Relaxed surfaces of TiO5Mg4 (I4/mmm)

Miller indices refer to the conventional cell with roughly a = 3.0 Å, c = 21.1 Å. A slab's termination, or an adsorbate's site, needn't be the most stable one. Unless it was free, the lattice is the bulk crystal's, which may come from another functional.

A (001) slab (8 Mg, 10 O and 2 Ti atoms), relaxed in r2SCAN with the first 4 atoms held:
20
Lattice="2.9785 0 0 0 5.9825 0 0 0 23.2046" pbc="T T F"
Mg 0 0 11.556
O 1.489 1.496 11.561
Mg 0 2.991 11.556
O 1.489 4.487 11.561
O 1.489 1.496 7.343
O 1.489 4.487 7.343
Mg 0 0 7.383
Mg 0 2.991 7.383
O 0 0 9.465
Mg 1.489 1.496 9.456
O 0 2.991 9.465
Mg 1.489 4.487 9.456
Mg 1.489 1.505 13.654
O 0 2.988 13.668
Mg 1.489 4.496 13.654
O 0 5.979 13.668
O 1.489 1.553 15.707
O 1.489 4.544 15.707
Ti 0 0.091 15.926
Ti 0 3.083 15.926

A (110) slab (40 Mg, 50 O and 10 Ti atoms), relaxed in r2SCAN with the first 20 atoms held:
100
Lattice="8.4426 0 0 -2.1106 10.6885 0 0 0 23.1425" pbc="T T F"
Ti 0.018 0 11.571
O 2.129 0 11.571
Ti 4.239 0 11.571
O 6.35 0 11.571
O 0.018 2.211 11.571
Mg 2.129 2.184 11.571
O 4.239 2.211 11.571
Mg 6.35 2.184 11.571
Mg 0.018 4.299 11.571
O 2.129 4.294 11.571
Mg 4.239 4.299 11.571
O 6.35 4.294 11.571
O 0.018 6.395 11.571
Mg 2.129 6.39 11.571
O 4.239 6.395 11.571
Mg 6.35 6.39 11.571
Mg 0.018 8.505 11.571
O 2.129 8.477 11.571
Mg 4.239 8.505 11.571
O 6.35 8.477 11.571
O 2.059 0.001 7.241
O 6.28 0.001 7.241
Ti 4.158 -0.001 7.408
Ti 8.379 -0.001 7.408
O -0.008 2.195 7.388
Mg 2.098 2.209 7.352
O 4.214 2.195 7.388
Mg 6.32 2.209 7.352
Mg -0.002 4.304 7.371
O 2.108 4.292 7.362
Mg 4.219 4.304 7.371
O 6.33 4.292 7.362
O -0.002 6.396 7.362
Mg 2.109 6.384 7.371
O 4.219 6.396 7.362
Mg 6.33 6.384 7.371
Mg -0.012 8.478 7.352
O 2.103 8.493 7.388
Mg 4.209 8.478 7.352
O 6.324 8.493 7.388
Ti 2.176 0 9.393
Ti 6.397 0 9.393
O 0.074 0.001 9.497
O 4.295 0.001 9.497
Mg 0.019 2.206 9.458
O 2.124 2.191 9.473
Mg 4.24 2.206 9.458
O 6.345 2.191 9.473
O 0.012 4.294 9.48
Mg 2.123 4.3 9.463
O 4.233 4.294 9.48
Mg 6.344 4.3 9.463
Mg 0.012 6.388 9.463
O 2.123 6.394 9.48
Mg 4.233 6.388 9.463
O 6.344 6.394 9.48
O 0.013 8.497 9.473
Mg 2.13 8.482 9.457
O 4.235 8.497 9.473
Mg 6.351 8.482 9.457
O 4.184 -0.001 13.645
O 8.405 -0.001 13.645
Ti 2.081 0 13.749
Ti 6.303 0 13.749
Mg 0.017 2.206 13.685
O 2.133 2.192 13.669
Mg 4.238 2.206 13.685
O 6.355 2.192 13.669
O 0.024 4.294 13.663
Mg 2.135 4.301 13.68
O 4.245 4.294 13.663
Mg 6.356 4.301 13.68
Mg 0.024 6.388 13.68
O 2.135 6.394 13.663
Mg 4.245 6.388 13.68
O 6.356 6.394 13.663
O 0.023 8.497 13.669
Mg 2.128 8.482 13.685
O 4.244 8.497 13.669
Mg 6.349 8.482 13.685
Ti 0.1 0.001 15.735
Ti 4.321 0.001 15.735
O 0.044 2.196 15.755
Mg 2.159 2.21 15.791
O 4.265 2.196 15.755
Mg 6.38 2.21 15.791
Mg 0.038 4.304 15.771
O 2.149 4.293 15.78
Mg 4.259 4.304 15.771
O 6.37 4.293 15.78
O 0.038 6.396 15.78
Mg 2.149 6.385 15.771
O 4.26 6.396 15.78
Mg 6.37 6.385 15.771
Mg 0.048 8.479 15.791
O 2.154 8.493 15.755
Mg 4.27 8.479 15.791
O 6.375 8.493 15.755
O 2.199 -0.001 15.902
O 6.42 -0.001 15.902

A (112) slab (40 Mg, 50 O and 10 Ti atoms), relaxed in r2SCAN with the first 36 atoms held:
100
Lattice="8.4426 0 0 -0.009 10.8949 0 0 0 24.6301" pbc="T T F"
O 0.027 7.09 10.64
Mg 2.138 7.117 10.645
O 4.248 7.09 10.64
Mg 6.359 7.117 10.645
Ti 0.027 9.259 11.068
O 2.138 9.259 11.068
Ti 4.248 9.259 11.068
O 6.359 9.259 11.068
O 0.036 0.534 11.497
Mg 2.147 0.507 11.491
O 4.257 0.534 11.497
Mg 6.368 0.507 11.491
Mg 0.036 2.582 11.901
O 2.147 2.577 11.9
Mg 4.257 2.582 11.901
O 6.368 2.577 11.9
O 0.036 4.638 12.307
Mg 2.147 4.633 12.306
O 4.257 4.638 12.307
Mg 6.368 4.633 12.306
Mg 0.036 6.708 12.716
O 2.147 6.681 12.71
Mg 4.257 6.708 12.716
O 6.368 6.681 12.71
O 0.036 8.85 13.139
Ti 2.147 8.85 13.139
O 4.257 8.85 13.139
Ti 6.368 8.85 13.139
Mg 0.045 0.098 13.562
O 2.156 0.125 13.567
Mg 4.266 0.098 13.562
O 6.377 0.125 13.567
O 0.045 2.168 13.971
Mg 2.156 2.173 13.972
O 4.266 2.168 13.971
Mg 6.377 2.173 13.972
Mg 2.128 1.462 7.337
Mg 6.349 1.462 7.337
O 0.018 1.542 7.37
O 4.239 1.542 7.37
Mg 0.016 3.46 7.806
O 2.127 3.481 7.815
Mg 4.237 3.46 7.806
O 6.348 3.481 7.815
O 0.008 5.503 8.184
Mg 2.119 5.459 8.222
O 4.23 5.503 8.184
Mg 6.34 5.459 8.222
O 2.101 7.532 8.62
Mg 4.212 7.494 8.565
O 6.323 7.532 8.62
Mg 8.434 7.494 8.565
Ti 2.06 9.615 8.934
Ti 6.281 9.615 8.934
O 4.211 9.592 8.995
O 8.433 9.592 8.995
Mg 0.017 0.906 9.273
Mg 4.238 0.906 9.273
O 2.135 0.851 9.414
O 6.357 0.851 9.414
Mg 2.135 2.989 9.839
Mg 6.356 2.989 9.839
O 0.025 2.994 9.873
O 4.246 2.994 9.873
Mg 0.024 5.036 10.249
Mg 4.246 5.036 10.249
O 2.135 5.065 10.271
O 6.357 5.065 10.271
O 2.152 4.238 14.349
O 6.374 4.238 14.349
Mg 0.042 4.214 14.352
Mg 4.263 4.214 14.352
O 0.04 6.331 14.757
Mg 2.15 6.286 14.774
O 4.262 6.331 14.757
Mg 6.371 6.286 14.774
O 2.134 8.424 15.204
O 6.355 8.424 15.204
Ti 0.022 8.495 15.405
Ti 4.243 8.495 15.405
O 0.032 10.606 15.551
O 4.254 10.606 15.551
Mg 2.139 10.641 15.746
Mg 6.36 10.641 15.746
Mg 0.044 1.76 16.008
O 2.155 1.778 16.031
Mg 4.265 1.76 16.008
O 6.376 1.778 16.031
O 0.047 3.795 16.418
Mg 2.158 3.786 16.393
O 4.268 3.795 16.418
Mg 6.38 3.786 16.393
Mg 0.06 5.774 16.799
O 2.162 5.81 16.812
Mg 4.281 5.774 16.799
O 6.383 5.81 16.812
Ti 2.234 7.941 17.249
Ti 6.456 7.941 17.249
O 0.076 7.735 17.269
O 4.297 7.735 17.269
